Relaxed surfaces of Ba3O (Cmme)

Miller indices refer to the conventional cell with roughly a = 6.2 Å, b = 19.4 Å, c = 6.4 Å. A slab's termination, or an adsorbate's site, needn't be the most stable one. Unless it was free, the lattice is the bulk crystal's, which may come from another functional.

A (001) slab (12 Ba and 4 O atoms), relaxed in LDA:
16
Lattice="6.2039 0 0 -3.1019 9.6965 0 0 0 25.293" pbc="T T F"
Ba 3.102 1.321 8.125
Ba 3.102 8.376 8.125
Ba 0 4.848 8.335
O 1.551 0 9.409
O 4.653 0 9.409
Ba 0 1.322 10.797
Ba 0 8.375 10.797
Ba 3.102 4.848 11.234
Ba 0 4.848 14.059
Ba 3.102 1.322 14.496
Ba 3.102 8.375 14.496
O 1.551 0 15.885
O 4.653 0 15.885
Ba 3.102 4.848 16.958
Ba 0 1.321 17.168
Ba 0 8.376 17.168

A (010) slab (12 Ba and 4 O atoms), relaxed in LDA with the first 6 atoms held:
16
Lattice="6.2039 0 0 0 6.3209 0 0 0 31.6876" pbc="T T F"
Ba 0 1.586 14.091
Ba 3.102 4.735 14.091
Ba 3.102 1.313 17.596
Ba 0 5.008 17.596
O 1.551 0 18.939
O 4.653 0 18.939
Ba 0 1.301 7.913
Ba 3.102 5.02 7.913
O 1.551 0 9.188
O 4.653 0 9.188
Ba 3.102 1.309 10.616
Ba 0 5.012 10.616
Ba 0 1.321 20.279
Ba 3.102 5 20.279
Ba 3.102 1.585 23.718
Ba 0 4.736 23.718

A (011) slab (24 Ba and 8 O atoms), relaxed in LDA with the first 14 atoms held:
32
Lattice="6.2039 0 0 0 20.3971 0 0 0 28.1435" pbc="T T F"
Ba 3.102 9.494 11.737
Ba 0 6.077 12.564
O 1.551 11.178 12.569
O 4.653 11.178 12.569
Ba 0 16.279 12.575
Ba 3.102 12.862 13.401
Ba 3.102 2.829 13.91
Ba 0 10.308 14.234
Ba 0 0.275 14.742
O 1.551 1.959 15.574
O 4.653 1.959 15.574
Ba 3.102 7.06 15.58
Ba 3.102 17.255 15.569
Ba 0 3.642 16.406
Ba 3.102 0.896 7.844
Ba 0 18.719 8.647
O 1.554 0.016 9.413
O 4.649 0.016 9.413
Ba 3.102 5.125 9.754
Ba 3.102 15.358 9.797
Ba 0 1.668 10.381
Ba 0 11.957 10.886
Ba 3.102 19.53 11.164
Ba 0 14.004 16.98
Ba 3.102 1.179 17.257
Ba 3.102 11.469 17.762
Ba 0 18.176 18.347
Ba 0 8.012 18.389
O 1.547 13.121 18.73
O 4.656 13.121 18.73
Ba 3.102 14.814 19.497
Ba 0 12.241 20.3

A (021) slab (18 Ba and 6 O atoms), relaxed in LDA:
24
Lattice="6.2039 0 0 -3.1019 11.5748 0 0 0 30.0568" pbc="T T F"
Ba 3.102 0.482 7.801
Ba 3.102 5.139 8.72
Ba 3.102 9.789 9.312
O 1.561 0.073 9.549
O 4.643 0.073 9.549
Ba 0 1.922 10.04
Ba 0 6.825 11.297
Ba 0 11.287 11.474
Ba 3.102 3.949 13.214
Ba 3.102 8.51 13.702
Ba 0 1.625 14.581
O 1.546 3.452 15.028
O 4.658 3.452 15.028
Ba 0 5.278 15.476
Ba 0 9.968 16.355
Ba 3.102 2.954 16.843
Ba 3.102 7.191 18.583
Ba 0 0.079 18.76
Ba 0 4.982 20.017
O -1.561 6.83 20.508
O 1.561 6.83 20.508
Ba 0 8.689 20.745
Ba 3.102 1.765 21.337
Ba 3.102 6.422 22.256
